Relaxed structures from a DFT study of SiCl3N(CH3)2 adsorbed on Si-terminated CoSi2(111)

They can include metastable forms and reference structures, such as a clean host or a free molecule. Learned potentials proposed many of the starting structures, and made any amorphous part.

A slab (C2Cl3Co36H6NSi73), relaxed in rev-vdW-DF2 with the first 54 atoms held:
121
Lattice="11.3475 0 0 -5.6737 9.8272 0 0 0 30" pbc="T T F"
Si 0 2.184 6
Si 3.783 2.184 6
Si 7.565 2.184 6
Si -1.891 5.46 6
Si 1.891 5.46 6
Si 5.674 5.46 6
Si -3.782 8.735 6
Si 0 8.735 6
Si 3.783 8.735 6
Co 1.891 1.092 6.772
Co 5.674 1.092 6.772
Co 9.456 1.092 6.772
Co 0 4.368 6.772
Co 3.783 4.368 6.772
Co 7.565 4.368 6.772
Co -1.891 7.643 6.772
Co 1.891 7.643 6.772
Co 5.674 7.643 6.772
Si 0 0 7.544
Si 3.783 0 7.544
Si 7.565 0 7.544
Si -1.891 3.276 7.544
Si 1.891 3.276 7.544
Si 5.674 3.276 7.544
Si -3.783 6.552 7.544
Si 0 6.552 7.544
Si 3.783 6.552 7.544
Si 1.891 1.092 9.088
Si 5.674 1.092 9.088
Si 9.456 1.092 9.088
Si 0 4.368 9.088
Si 3.783 4.368 9.088
Si 7.565 4.368 9.088
Si -1.891 7.643 9.088
Si 1.891 7.643 9.088
Si 5.674 7.643 9.088
Co 0 0 9.861
Co 3.783 0 9.861
Co 7.565 0 9.861
Co -1.891 3.276 9.861
Co 1.891 3.276 9.861
Co 5.674 3.276 9.861
Co -3.783 6.552 9.861
Co 0 6.552 9.861
Co 3.783 6.552 9.861
Si 0 2.184 10.633
Si 3.783 2.184 10.633
Si 7.565 2.184 10.633
Si -1.891 5.46 10.633
Si 1.891 5.46 10.633
Si 5.674 5.46 10.633
Si -3.782 8.735 10.633
Si 0 8.735 10.633
Si 3.783 8.735 10.633
Si -1.855 3.256 12.193
Si 1.927 3.256 12.193
Si 5.71 3.256 12.193
Si -3.746 6.53 12.194
Si 0.036 6.529 12.194
Si 3.819 6.529 12.193
Si -5.637 9.806 12.194
Si -1.855 9.806 12.194
Si 1.928 9.806 12.194
Co 0.033 2.165 12.937
Co 3.814 2.166 12.935
Co 7.598 2.167 12.937
Co -1.859 5.441 12.938
Co 1.924 5.44 12.939
Co 5.708 5.441 12.939
Co -3.749 8.716 12.938
Co 0.034 8.714 12.937
Co 3.816 8.714 12.937
Si 1.918 1.076 13.711
Si 5.702 1.076 13.705
Si 9.484 1.076 13.706
Si 0.026 4.351 13.714
Si 3.811 4.352 13.714
Si 7.594 4.351 13.717
Si -1.864 7.626 13.714
Si 1.92 7.627 13.715
Si 5.702 7.627 13.716
Si 0.024 2.169 15.257
Si 3.811 2.167 15.251
Si 7.595 2.169 15.259
Si -1.862 5.44 15.259
Si 1.919 5.442 15.256
Si 5.708 5.442 15.257
Si -3.752 8.717 15.255
Si 0.028 8.716 15.255
Si 3.812 8.716 15.255
Co 1.918 1.076 16.014
Co 5.697 1.075 16.002
Co 9.482 1.077 16.004
Co 0.022 4.349 16.018
Co 7.601 4.348 16.023
Co 3.812 4.354 16.017
Co -1.864 7.627 16.017
Co 1.92 7.626 16.02
Co 5.701 7.627 16.02
Si -1.865 3.25 16.744
Si 1.918 3.261 16.677
Si 5.698 3.263 16.686
Si -3.762 6.538 16.696
Si 0.022 6.539 16.693
Si 3.806 6.539 16.701
Si -5.652 9.815 16.684
Si -1.869 9.815 16.697
Si 1.912 9.816 16.684
H 0.323 4.18 19.143
H -1.721 5.417 19.082
H 8.099 4.684 19.633
H 0.358 2.482 19.681
N -1.554 3.404 19.677
Cl 7.037 2.017 19.817
C -2.169 4.735 19.824
C -0.096 3.464 19.868
Cl 9.911 0.33 20.059
Si 8.974 2.1 20.457
H -1.995 5.153 20.832
H 0.167 3.8 20.888
Cl 8.949 2.354 22.5

A slab (C2Cl3Co36H6NSi73), relaxed in rev-vdW-DF2 with the first 54 atoms held:
121
Lattice="11.3475 0 0 -5.6737 9.8272 0 0 0 30" pbc="T T F"
Si 0 2.184 6
Si 3.783 2.184 6
Si 7.565 2.184 6
Si -1.891 5.46 6
Si 1.891 5.46 6
Si 5.674 5.46 6
Si -3.782 8.735 6
Si 0 8.735 6
Si 3.783 8.735 6
Co 1.891 1.092 6.772
Co 5.674 1.092 6.772
Co 9.456 1.092 6.772
Co 0 4.368 6.772
Co 3.783 4.368 6.772
Co 7.565 4.368 6.772
Co -1.891 7.643 6.772
Co 1.891 7.643 6.772
Co 5.674 7.643 6.772
Si 0 0 7.544
Si 3.783 0 7.544
Si 7.565 0 7.544
Si -1.891 3.276 7.544
Si 1.891 3.276 7.544
Si 5.674 3.276 7.544
Si -3.783 6.552 7.544
Si 0 6.552 7.544
Si 3.783 6.552 7.544
Si 1.891 1.092 9.088
Si 5.674 1.092 9.088
Si 9.456 1.092 9.088
Si 0 4.368 9.088
Si 3.783 4.368 9.088
Si 7.565 4.368 9.088
Si -1.891 7.643 9.088
Si 1.891 7.643 9.088
Si 5.674 7.643 9.088
Co 0 0 9.861
Co 3.783 0 9.861
Co 7.565 0 9.861
Co -1.891 3.276 9.861
Co 1.891 3.276 9.861
Co 5.674 3.276 9.861
Co -3.783 6.552 9.861
Co 0 6.552 9.861
Co 3.783 6.552 9.861
Si 0 2.184 10.633
Si 3.783 2.184 10.633
Si 7.565 2.184 10.633
Si -1.891 5.46 10.633
Si 1.891 5.46 10.633
Si 5.674 5.46 10.633
Si -3.782 8.735 10.633
Si 0 8.735 10.633
Si 3.783 8.735 10.633
Si -1.855 3.256 12.193
Si 1.927 3.256 12.193
Si 5.709 3.256 12.193
Si -3.746 6.529 12.193
Si 0.036 6.53 12.194
Si 3.819 6.529 12.194
Si -5.637 9.806 12.194
Si -1.855 9.806 12.194
Si 1.928 9.806 12.194
Co 0.033 2.167 12.937
Co 3.816 2.166 12.937
Co 7.597 2.166 12.935
Co -1.857 5.441 12.939
Co 1.924 5.441 12.938
Co 5.707 5.441 12.939
Co -3.749 8.714 12.937
Co 0.033 8.716 12.937
Co 3.816 8.714 12.937
Si 1.919 1.076 13.706
Si 5.701 1.076 13.712
Si 9.484 1.076 13.706
Si 0.029 4.351 13.717
Si 3.809 4.351 13.714
Si 7.593 4.352 13.714
Si -1.863 7.627 13.715
Si 1.919 7.626 13.714
Si 5.702 7.627 13.715
Si 0.03 2.169 15.26
Si 3.807 2.169 15.257
Si 7.593 2.167 15.252
Si -1.857 5.442 15.257
Si 1.92 5.44 15.259
Si 5.702 5.443 15.256
Si -3.753 8.717 15.255
Si 0.03 8.718 15.255
Si 3.811 8.716 15.255
Co 1.917 1.077 16.005
Co 5.7 1.076 16.014
Co 9.48 1.075 16.002
Co 0.036 4.348 16.023
Co 3.805 4.35 16.018
Co 7.595 4.354 16.017
Co -1.864 7.627 16.02
Co 1.918 7.628 16.017
Co 5.703 7.626 16.02
Si -1.867 3.263 16.687
Si 1.918 3.252 16.744
Si 5.7 3.262 16.678
Si -3.759 6.54 16.701
Si 0.021 6.539 16.695
Si 3.804 6.539 16.692
Si -5.653 9.816 16.684
Si -1.869 9.816 16.684
Si 1.913 9.815 16.697
H 4.087 4.263 19.148
H 2.009 5.446 19.081
H 0.501 4.671 19.627
H 4.167 2.572 19.701
N 2.23 3.44 19.683
Cl -0.488 1.98 19.814
C 1.578 4.754 19.823
C 3.685 3.543 19.877
Cl 2.432 0.371 20.068
Si 1.444 2.115 20.461
H 1.735 5.18 20.831
H 3.935 3.894 20.896
Cl 1.406 2.37 22.504

A slab (C2Cl3Co36H6NSi73), relaxed in rev-vdW-DF2 with the first 54 atoms held:
121
Lattice="11.3475 0 0 -5.6737 9.8272 0 0 0 30" pbc="T T F"
Si 0 2.184 6
Si 3.783 2.184 6
Si 7.565 2.184 6
Si -1.891 5.46 6
Si 1.891 5.46 6
Si 5.674 5.46 6
Si -3.782 8.735 6
Si 0 8.735 6
Si 3.783 8.735 6
Co 1.891 1.092 6.772
Co 5.674 1.092 6.772
Co 9.456 1.092 6.772
Co 0 4.368 6.772
Co 3.783 4.368 6.772
Co 7.565 4.368 6.772
Co -1.891 7.643 6.772
Co 1.891 7.643 6.772
Co 5.674 7.643 6.772
Si 0 0 7.544
Si 3.783 0 7.544
Si 7.565 0 7.544
Si -1.891 3.276 7.544
Si 1.891 3.276 7.544
Si 5.674 3.276 7.544
Si -3.783 6.552 7.544
Si 0 6.552 7.544
Si 3.783 6.552 7.544
Si 1.891 1.092 9.088
Si 5.674 1.092 9.088
Si 9.456 1.092 9.088
Si 0 4.368 9.088
Si 3.783 4.368 9.088
Si 7.565 4.368 9.088
Si -1.891 7.643 9.088
Si 1.891 7.643 9.088
Si 5.674 7.643 9.088
Co 0 0 9.861
Co 3.783 0 9.861
Co 7.565 0 9.861
Co -1.891 3.276 9.861
Co 1.891 3.276 9.861
Co 5.674 3.276 9.861
Co -3.783 6.552 9.861
Co 0 6.552 9.861
Co 3.783 6.552 9.861
Si 0 2.184 10.633
Si 3.783 2.184 10.633
Si 7.565 2.184 10.633
Si -1.891 5.46 10.633
Si 1.891 5.46 10.633
Si 5.674 5.46 10.633
Si -3.782 8.735 10.633
Si 0 8.735 10.633
Si 3.783 8.735 10.633
Si -1.854 3.255 12.193
Si 1.926 3.254 12.193
Si 5.709 3.255 12.193
Si -3.746 6.531 12.193
Si 0.035 6.529 12.193
Si 3.818 6.53 12.194
Si -5.638 9.806 12.194
Si -1.857 9.804 12.193
Si 1.927 9.806 12.194
Co 0.032 2.164 12.938
Co 3.814 2.163 12.937
Co 7.599 2.166 12.937
Co -1.859 5.44 12.938
Co 1.923 5.44 12.937
Co 5.708 5.442 12.937
Co -3.751 8.716 12.939
Co 0.032 8.714 12.936
Co 3.815 8.716 12.938
Si 1.918 1.076 13.716
Si 5.701 1.075 13.706
Si 9.484 1.076 13.714
Si 0.028 4.35 13.714
Si 3.81 4.351 13.707
Si 7.592 4.352 13.715
Si -1.865 7.627 13.714
Si 1.919 7.626 13.712
Si 5.701 7.627 13.716
Si 0.031 2.167 15.259
Si 3.809 2.165 15.259
Si 7.596 2.165 15.254
Si -1.862 5.44 15.256
Si 1.92 5.436 15.258
Si 5.703 5.442 15.255
Si -3.756 8.721 15.257
Si 0.029 8.716 15.252
Si 3.811 8.718 15.255
Co 1.917 1.083 16.021
Co 5.703 1.072 16.003
Co 9.483 1.074 16.016
Co 0.03 4.347 16.018
Co 3.809 4.347 16.005
Co 7.592 4.352 16.019
Co -1.868 7.626 16.018
Co 1.919 7.625 16.014
Co 5.701 7.625 16.021
Si -1.871 3.261 16.693
Si 1.919 3.271 16.744
Si 5.695 3.26 16.684
Si -3.762 6.537 16.701
Si 0.021 6.541 16.68
Si 3.802 6.536 16.685
Si -5.652 9.812 16.693
Si -1.871 9.814 16.686
Si 1.912 9.813 16.697
H -0.028 2.222 19.072
H -0.049 4.614 19.148
H 1.399 1.305 19.615
N 1.592 3.419 19.684
H 1.367 5.529 19.719
Cl 4.221 1.802 19.812
C 0.785 2.193 19.815
C 0.77 4.623 19.884
Cl 4.143 5.134 20.073
Si 3.132 3.403 20.462
H 0.336 2.108 20.821
H 0.333 4.652 20.899
Cl 2.932 3.237 22.505

A slab (C2Cl3Co36H6NSi73), relaxed in rev-vdW-DF2 with the first 54 atoms held:
121
Lattice="11.3475 0 0 -5.6737 9.8272 0 0 0 30" pbc="T T F"
Si 0 2.184 6
Si 3.783 2.184 6
Si 7.565 2.184 6
Si -1.891 5.46 6
Si 1.891 5.46 6
Si 5.674 5.46 6
Si -3.782 8.735 6
Si 0 8.735 6
Si 3.783 8.735 6
Co 1.891 1.092 6.772
Co 5.674 1.092 6.772
Co 9.456 1.092 6.772
Co 0 4.368 6.772
Co 3.783 4.368 6.772
Co 7.565 4.368 6.772
Co -1.891 7.643 6.772
Co 1.891 7.643 6.772
Co 5.674 7.643 6.772
Si 0 0 7.544
Si 3.783 0 7.544
Si 7.565 0 7.544
Si -1.891 3.276 7.544
Si 1.891 3.276 7.544
Si 5.674 3.276 7.544
Si -3.783 6.552 7.544
Si 0 6.552 7.544
Si 3.783 6.552 7.544
Si 1.891 1.092 9.088
Si 5.674 1.092 9.088
Si 9.456 1.092 9.088
Si 0 4.368 9.088
Si 3.783 4.368 9.088
Si 7.565 4.368 9.088
Si -1.891 7.643 9.088
Si 1.891 7.643 9.088
Si 5.674 7.643 9.088
Co 0 0 9.861
Co 3.783 0 9.861
Co 7.565 0 9.861
Co -1.891 3.276 9.861
Co 1.891 3.276 9.861
Co 5.674 3.276 9.861
Co -3.783 6.552 9.861
Co 0 6.552 9.861
Co 3.783 6.552 9.861
Si 0 2.184 10.633
Si 3.783 2.184 10.633
Si 7.565 2.184 10.633
Si -1.891 5.46 10.633
Si 1.891 5.46 10.633
Si 5.674 5.46 10.633
Si -3.782 8.735 10.633
Si 0 8.735 10.633
Si 3.783 8.735 10.633
Si -1.857 3.254 12.193
Si 1.927 3.256 12.193
Si 5.711 3.256 12.193
Si -3.747 6.529 12.193
Si 0.036 6.531 12.194
Si 3.819 6.532 12.193
Si -5.639 9.805 12.193
Si -1.855 9.806 12.194
Si 1.927 9.806 12.194
Co 0.031 2.164 12.937
Co 3.816 2.166 12.937
Co 7.597 2.164 12.938
Co -1.859 5.44 12.937
Co 1.925 5.442 12.937
Co 5.706 5.441 12.938
Co -3.75 8.714 12.936
Co 0.033 8.716 12.938
Co 3.814 8.716 12.939
Si 1.918 1.076 13.706
Si 5.702 1.076 13.714
Si 9.483 1.077 13.716
Si 0.027 4.351 13.706
Si 3.81 4.352 13.715
Si 7.593 4.351 13.714
Si -1.864 7.627 13.712
Si 1.918 7.628 13.716
Si 5.7 7.627 13.714
Si 0.027 2.166 15.259
Si 3.813 2.166 15.255
Si 7.596 2.168 15.259
Si -1.863 5.437 15.258
Si 1.921 5.443 15.254
Si 5.703 5.441 15.256
Si -3.754 8.717 15.252
Si 0.029 8.719 15.255
Si 3.809 8.723 15.257
Co 1.921 1.073 16.003
Co 5.701 1.075 16.017
Co 9.482 1.085 16.022
Co 0.027 4.349 16.005
Co 7.595 4.348 16.018
Co 3.81 4.353 16.019
Co -1.864 7.627 16.014
Co 1.919 7.626 16.021
Co 5.697 7.627 16.018
Si -1.862 3.273 16.744
Si 1.912 3.261 16.684
Si 5.694 3.262 16.693
Si -3.761 6.542 16.68
Si 0.02 6.537 16.684
Si 3.803 6.538 16.701
Si -5.653 9.815 16.687
Si -1.871 9.814 16.698
Si 1.913 9.813 16.694
H 7.546 2.24 19.076
H 7.525 4.63 19.151
H 8.972 1.322 19.622
N 9.168 3.436 19.686
H -2.403 5.547 19.713
Cl 0.448 1.819 19.809
C 8.36 2.212 19.82
C 8.347 4.641 19.884
Cl 0.373 5.151 20.068
Si -0.638 3.42 20.461
H 7.91 2.129 20.826
H 7.914 4.676 20.9
Cl -0.832 3.256 22.505
